Relaxed point defects in Tl2SiCdS4 (I-42m)

Each is one defect in a periodic cell, named by the atoms that it adds and removes. Nearby atoms may have rearranged, and its site needn't be the most stable one. Unless it was free, the lattice is the bulk crystal's, which may come from another functional.

P in place of one S atom (Cd6PS23Si6Tl12, charge -1), loosely relaxed in r2SCAN:
48
Lattice="-7.821 -7.821 0 -7.821 7.821 0 -3.9105 3.9105 -9.7343" pbc="T T T"
Si -11.762 -3.813 -9.695
Cd -8.061 0.007 -9.677
Si -11.781 3.985 -9.704
Tl -12.041 7.971 -9.652
Tl -7.946 4.001 -9.647
P -10.399 -2.59 -8.422
S -12.993 2.782 -8.414
S -5.146 2.792 -8.377
S -10.568 5.157 -8.376
S -14.458 -1.151 -7.837
S -14.426 6.684 -7.823
S -9.066 9.03 -7.755
S -9.025 1.262 -7.669
Tl -11.476 -0.485 -6.688
Tl -15.549 3.915 -6.728
Cd -11.36 -3.98 -6.53
Si -15.633 0.014 -6.475
Cd -11.619 3.749 -6.467
Si -7.752 0.032 -6.446
Tl -7.449 3.901 -6.414
Tl -11.623 7.648 -6.437
S -14.431 1.207 -5.165
S -8.982 6.58 -5.185
S -8.906 -1.217 -5.132
S -6.524 1.186 -5.128
S -5.049 4.984 -4.592
S -12.872 5.087 -4.569
S -2.65 2.573 -4.485
S -10.44 2.697 -4.467
Tl -11.776 -0.039 -3.49
Tl -7.776 -3.923 -3.399
Tl -3.888 -0.072 -3.166
Cd -15.708 0.068 -3.243
Cd -7.79 0.051 -3.19
Si -3.876 3.808 -3.239
Si -11.697 3.896 -3.223
Tl -7.769 3.931 -3.149
S -12.984 2.718 -1.968
S -10.55 -2.751 -1.945
S -5.127 2.652 -1.932
S -10.583 5.091 -1.836
S -9.017 1.285 -1.314
S -1.275 1.251 -1.312
S -6.758 6.607 -1.312
S -6.65 -1.181 -1.228
Tl -12.044 0.13 -0.288
Tl -8.127 -3.828 -0.101
Cd -4.043 3.976 -0.009

P in place of one S atom (Cd6PS23Si6Tl12, charge +1), loosely relaxed in r2SCAN:
48
Lattice="-7.821 -7.821 0 -7.821 7.821 0 -3.9105 3.9105 -9.7343" pbc="T T T"
Tl -11.865 0.263 -9.693
Tl -15.578 4.104 -9.727
Tl -11.859 7.826 -9.694
Tl -8.003 4.241 -9.627
S -12.941 2.795 -8.385
S -4.983 3.101 -8.357
S -10.603 5.238 -8.443
P -11.394 -3.013 -8.068
S -14.479 6.731 -7.864
S -6.725 6.705 -7.94
S -9.105 1.284 -7.751
S -9.163 9.025 -7.835
Cd -10.07 -4.503 -6.621
Si -7.923 7.8 -6.551
Tl -11.84 -0.386 -6.479
Si -7.897 0.029 -6.495
Cd -11.343 3.783 -6.48
Tl -7.278 3.874 -6.424
Tl -14.931 4.136 -6.393
Tl -11.863 7.751 -6.365
S -9.052 -1.278 -5.256
S -9.101 6.514 -5.324
S -14.514 1.139 -5.249
S -6.679 1.138 -5.125
S -12.827 5.069 -4.624
S -5.12 5.108 -4.589
S -10.484 2.591 -4.451
S -2.693 2.552 -4.336
Cd -7.943 7.676 -3.4
Tl -11.95 -0.063 -3.264
Si -3.953 3.948 -3.284
Tl -7.896 -4.092 -3.22
Cd -7.995 -0.08 -3.25
Si -11.696 3.853 -3.226
Tl -7.828 3.907 -3.248
Tl -4.061 -0.118 -3.09
S -10.523 -2.631 -2.006
S -12.969 2.742 -1.907
S -5.16 2.778 -1.929
S -10.531 5.127 -1.948
S -9.054 -6.571 -1.546
S -6.632 6.585 -1.427
S -6.689 -1.157 -1.273
S -9.103 1.255 -1.315
Si -15.67 0.05 -0.324
Cd -11.769 -3.736 -0.099
Cd -4.059 -3.693 -0.016
Si -7.877 0.091 -0.003

P in place of one S atom (Cd6PS23Si6Tl12, charge +3), relaxed in r2SCAN:
48
Lattice="-7.821 -7.821 0 -7.821 7.821 0 -3.9105 3.9105 -9.7343" pbc="T T T"
Cd -7.924 0.084 -9.67
Cd -8.084 7.83 -9.616
Tl -15.454 3.687 -9.539
P -10.69 -1.894 -9.232
S -5.011 2.987 -8.462
S -10.534 5.133 -8.471
S -12.849 2.624 -8.448
S -14.4 -1.103 -7.828
S -14.404 6.728 -7.791
S -16.845 1.334 -7.676
S -8.992 1.375 -7.75
Tl -11.574 -0.036 -6.554
Cd -11.547 3.799 -6.575
Si -15.62 0.043 -6.487
Si -7.756 0.148 -6.489
Tl -7.714 4.096 -6.534
Tl -11.599 7.727 -6.527
Tl -15.599 4.246 -6.301
Cd -4.219 3.556 -6.234
S -9.042 6.542 -5.313
S -8.986 -1.096 -5.233
S -14.398 1.12 -5.08
S -6.537 1.281 -5.124
S -12.83 5.151 -4.682
S -10.441 2.669 -4.527
S -10.455 -5.057 -4.431
S -12.903 -2.684 -4.416
Si -11.34 4.261 -3.599
Tl -3.969 0.141 -3.303
Cd -7.728 7.348 -3.341
Tl -7.683 -4.715 -3.172
Cd -7.793 -0.096 -3.245
Tl -11.863 -0.027 -3.182
Tl -7.61 3.615 -3.235
Si -11.689 -3.893 -3.114
S -5.081 2.671 -1.872
S -10.584 5.086 -1.884
S -10.606 -2.613 -1.769
S -1.404 0.954 -1.69
S -6.639 -1.34 -1.295
S -9.037 1.139 -1.329
S -14.368 -1.2 -1.227
S -13.308 2.246 -1.052
Si -15.712 0.136 -0.261
Tl -8.37 -3.556 -0.241
Si -7.782 -0.017 -0.05
Tl -4.031 -0.02 -0.032
Tl -8.011 3.913 -0.002

P in place of one S atom (Cd6PS23Si6Tl12, atomic moments summing to 0.5 μB), loosely relaxed in r2SCAN:
48
Lattice="-7.821 -7.821 0 -7.821 7.821 0 -3.9105 3.9105 -9.7343" pbc="T T T"
Cd -8.041 0.008 -9.702
Si -11.819 3.965 -9.717
Tl -8 3.98 -9.651
Tl -12.07 7.91 -9.69
P -10.417 -2.655 -8.46
S -13.024 2.745 -8.418
S -5.137 2.75 -8.377
S -10.618 5.155 -8.398
S -14.443 -1.141 -7.865
S -14.429 6.674 -7.835
S -16.873 1.233 -7.742
S -9.029 1.25 -7.699
Tl -11.433 -0.419 -6.688
Tl -15.467 3.923 -6.643
Cd -11.387 -4.025 -6.509
Si -15.603 0.023 -6.489
Si -7.757 0.027 -6.46
Cd -11.62 3.758 -6.476
Tl -7.432 3.921 -6.431
Tl -11.597 7.668 -6.447
S -8.93 -1.231 -5.165
S -14.38 1.209 -5.184
S -8.951 6.592 -5.198
S -6.543 1.181 -5.134
S -5.032 5.013 -4.611
S -12.889 5.058 -4.569
S -2.637 2.598 -4.458
S -10.451 2.663 -4.496
Tl -11.803 -0.012 -3.47
Tl -7.739 -3.934 -3.354
Cd -15.67 0.073 -3.258
Tl -3.91 -0.075 -3.181
Cd -7.83 0.054 -3.215
Si -3.882 3.834 -3.23
Si -11.7 3.862 -3.236
Tl -7.789 3.969 -3.188
S -12.96 2.666 -1.966
S -10.575 -2.715 -1.911
S -5.146 2.668 -1.947
S -10.591 5.083 -1.868
S -6.693 -1.184 -1.252
S -9.101 1.238 -1.319
S -1.266 1.217 -1.312
S -6.69 6.59 -1.331
Tl -11.884 0.103 -0.216
Tl -8.191 -3.76 -0.117
Si -0.057 0.001 -0.02
Cd -4.092 3.958 -0.005

P in place of one S atom (Cd6PS23Si6Tl12, charge +2, atomic moments summing to 0.5 μB), loosely relaxed in r2SCAN:
48
Lattice="-7.821 -7.821 0 -7.821 7.821 0 -3.9105 3.9105 -9.7343" pbc="T T T"
Tl -15.67 3.513 -9.717
Tl -8.044 3.643 -9.672
Si -11.736 3.869 -9.723
Tl -11.923 7.569 -9.613
S -10.462 5.134 -8.524
P -11.142 -3.088 -8.266
S -12.901 2.742 -8.329
S -4.766 3.188 -8.286
S -14.415 -1.139 -7.872
S -9.053 1.194 -7.857
S -16.854 1.277 -7.908
S -14.418 6.663 -7.817
Si -15.655 0.07 -6.611
Si -7.807 0.06 -6.55
Tl -11.776 0.415 -6.489
Tl -15.211 4.002 -6.516
Cd -11.477 4.152 -6.454
Tl -7.401 4.143 -6.429
Tl -11.66 8.431 -6.416
Cd -10.681 -2.878 -5.755
S -9.081 6.63 -5.385
S -14.465 1.256 -5.274
S -6.664 1.255 -5.203
S -8.943 -1.14 -5.126
S -10.539 2.661 -4.573
S -12.969 5.056 -4.564
S -10.516 -5.095 -4.491
S -12.923 -2.664 -4.486
Cd -7.761 7.698 -3.48
Tl -3.825 -0.282 -3.283
Si -11.82 3.775 -3.261
Tl -7.805 -4.011 -3.227
Tl -11.566 -0.055 -3.208
Cd -7.596 0.107 -3.172
Si -4.03 3.808 -3.193
Tl -8.02 3.852 -3.217
S -13.026 2.541 -1.997
S -5.272 2.535 -2.022
S -10.633 4.976 -1.926
S -10.662 -2.842 -1.825
S -1.321 1.135 -1.62
S -6.663 6.479 -1.49
S -6.658 -1.311 -1.263
S -9.066 1.122 -1.293
Si -7.906 7.77 -0.467
Tl -8.233 -3.899 -0.017
Cd -4.208 3.639 -0.022
Cd -11.915 3.711 -0.032
